Relaxed crystal structures

CaNb3O6 (Immm), relaxed in r2SCAN+rVV10:
{"group": "Immm", "cell": {"a": 6.678, "b": 7.058, "c": 10.258}, "sites": [["Ca", "4e", 0.2473, 0, 0], ["Nb", "4f", 0.3059, 0.5, 0], ["Nb", "8l", 0, 0.2242, 0.2768], ["O", "4i", 0, 0, 0.1579], ["O", "4j", 0.5, 0, 0.1592], ["O", "16o", 0.2274, 0.3025, 0.1342]]}

Cr7(PO4)6 (P-1), relaxed in r2SCAN+rVV10:
{"group": "P-1", "cell": {"a": 6.234, "b": 7.957, "c": 9.314, "alpha": 107.6, "beta": 107.81, "gamma": 100.87}, "sites": [["Cr", "1a", 0, 0, 0], ["Cr", "2i", 0.0465, 0.7074, 0.5247], ["Cr", "2i", 0.3103, 0.837, 0.3291], ["Cr", "2i", 0.3776, 0.4633, 0.1074], ["P", "2i", 0.0992, 0.5997, 0.8365], ["P", "2i", 0.219, 0.1445, 0.7578], ["P", "2i", 0.3954, 0.2439, 0.3636], ["O", "2i", 0.002, 0.1756, 0.6408], ["O", "2i", 0.0808, 0.5498, 0.6569], ["O", "2i", 0.115, 0.5299, 0.1596], ["O", "2i", 0.1289, 0.7992, 0.9189], ["O", "2i", 0.2036, 0.9433, 0.7017], ["O", "2i", 0.217, 0.2105, 0.9315], ["O", "2i", 0.2516, 0.3022, 0.4633], ["O", "2i", 0.2782, 0.0383, 0.2427], ["O", "2i", 0.3208, 0.5477, 0.922], ["O", "2i", 0.3583, 0.7279, 0.5057], ["O", "2i", 0.4357, 0.3616, 0.2684], ["O", "2i", 0.4491, 0.2579, 0.7546]]}

DyCrO3 (Pnma), relaxed in r2SCAN+rVV10:
{"group": "Pnma", "cell": {"a": 5.512, "b": 7.503, "c": 5.208}, "sites": [["Dy", "4c", 0.0687, 0.25, 0.4815], ["Cr", "4a", 0, 0, 0], ["O", "4c", 0.4663, 0.25, 0.6054], ["O", "8d", 0.1983, 0.5536, 0.693]]}
